Relaxed point defects in Bi2SiO5 (Cmc21)

Each is one defect in a periodic cell, named by the atoms that it adds and removes. Nearby atoms may have rearranged, and its site needn't be the most stable one. Unless it was free, the lattice is the bulk crystal's, which may come from another functional.

Si in place of one O atom (Bi16O39Si9, charge +5, atomic moments summing to 0.8 μB), loosely relaxed in r2SCAN:
64
Lattice="7.6153 2.746 5.3407 7.6153 2.746 -5.3407 0 10.9842 0" pbc="T T T"
O 7.574 5.743 -4.315
O 7.408 10.885 -4.232
O 9.011 3.906 -3.162
O 6.194 3.817 -3.129
Si 7.568 4.671 -3.066
O 8.964 9.082 -3.142
Si 7.615 9.898 -2.895
Bi 9.071 12.754 -2.885
Bi 4.941 6.753 -2.807
Bi 5.149 12.527 -2.757
Bi 10.134 6.941 -2.701
O 6.2 9.106 -2.732
O 7.625 5.457 -1.632
O 11.418 8.333 -1.553
O 3.76 2.737 -1.51
O 3.683 5.468 -1.514
O 11.483 5.507 -1.508
O 3.826 8.162 -1.482
O 7.677 10.775 -1.465
O 3.952 10.919 -1.519
O 11.642 12.797 -1.509
O 13.735 9.918 -0.67
Bi 5.407 9.299 -0.594
O 1.267 4.716 -0.525
O 8.986 7.362 -0.517
O 6.121 12.718 -0.48
O 8.845 12.942 -0.54
O 13.874 15.491 -0.442
Si 7.64 6.474 -0.342
O 6.194 7.181 -0.285
Si 7.552 12.011 -0.3
Bi 5.088 3.947 -0.227
Bi 9.976 9.338 -0.053
Bi 2.771 1.146 -0.037
Bi 2.4 6.583 0.006
Bi 12.695 6.678 -0.003
O 1.377 9.943 0.005
Bi 10.165 3.882 0.051
Bi 12.899 12.108 0.137
O 7.821 5.573 1.032
O 3.924 2.697 1.143
O 3.814 5.381 1.131
O 11.409 10.88 1.133
O 11.53 13.601 1.15
O 11.385 5.42 1.197
O 11.306 8.133 1.159
O 7.645 11.295 1.176
O 4.125 10.884 1.301
O 3.981 8.22 1.771
O 8.843 9.13 2.026
O 9.098 3.619 2.093
O 6.294 3.807 2.224
Si 7.76 4.503 2.297
Si 4.484 9.673 2.327
Si 7.63 10.134 2.348
Bi 5.218 6.551 2.439
O 6.139 9.466 2.351
Bi 10.038 6.92 2.603
Bi 10.246 12.415 2.578
Bi 5.353 12.806 2.592
O 7.837 5.342 3.72
O 7.826 10.862 3.81
Si 7.578 6.5 4.907
Si 7.612 11.896 5.099

Si in place of one Bi atom (Bi15O40Si9, charge +2, atomic moments summing to 0.9 μB), loosely relaxed in r2SCAN:
64
Lattice="7.6153 2.746 5.3407 7.6153 2.746 -5.3407 0 10.9842 0" pbc="T T T"
O 7.464 5.73 -4.375
O 7.443 11.072 -4.229
O 9.246 3.912 -3.831
O 6.614 3.438 -3.385
Si 7.788 4.525 -3.32
O 6.247 9.07 -3.136
O 9.007 9.265 -3.063
Si 7.562 9.979 -2.972
Bi 5.016 7.043 -2.72
Bi 10.026 7.079 -2.675
Bi 5.281 12.752 -2.694
Bi 10.238 12.383 -2.635
O 7.818 5.23 -1.8
O 4.14 3.233 -1.727
O 11.381 5.564 -1.572
O 7.493 10.83 -1.559
O 3.698 5.743 -1.471
O 11.372 8.295 -1.475
O 3.821 8.532 -1.494
O 11.466 11.023 -1.509
O 11.447 13.783 -1.43
O 3.065 11.799 -1.063
O 6.261 7.133 -0.55
O 13.84 10.108 -0.608
O 13.83 15.485 -0.553
O 1.362 4.641 -0.507
Si 7.662 6.315 -0.486
O 9.003 7.203 -0.531
O 9.078 12.665 -0.541
O 6.332 12.921 -0.477
O 1.345 9.778 -0.403
Si 7.629 11.977 -0.346
Bi 12.629 6.754 -0.135
Bi 10.167 3.885 0.046
Bi 5.094 4.044 0.01
Bi 2.439 6.74 0.001
Bi 5.306 9.267 0.044
Bi 10.1 9.46 0.013
Bi 12.696 12.125 0.088
Si 3.014 1.108 0.54
O 7.629 5.426 0.913
O 3.778 2.504 0.965
O 11.514 5.358 1.102
O 7.579 11.153 1.102
O 3.708 5.389 1.177
O 3.891 8.121 1.178
O 11.404 8.127 1.176
O 3.897 10.872 1.212
O 11.371 10.85 1.159
O 11.366 13.647 1.448
O 8.78 3.472 2.111
O 6.331 9.037 2.066
O 9.052 9.242 2.178
O 6.079 3.793 2.335
Si 7.537 4.49 2.291
Si 7.631 9.978 2.287
Bi 5.102 6.916 2.654
Bi 10.12 7.079 2.67
Bi 5.195 12.551 2.759
Bi 10.068 12.884 3.072
O 7.678 5.461 3.612
O 7.456 10.704 3.758
Si 7.612 6.54 4.881
Si 7.516 11.812 4.992
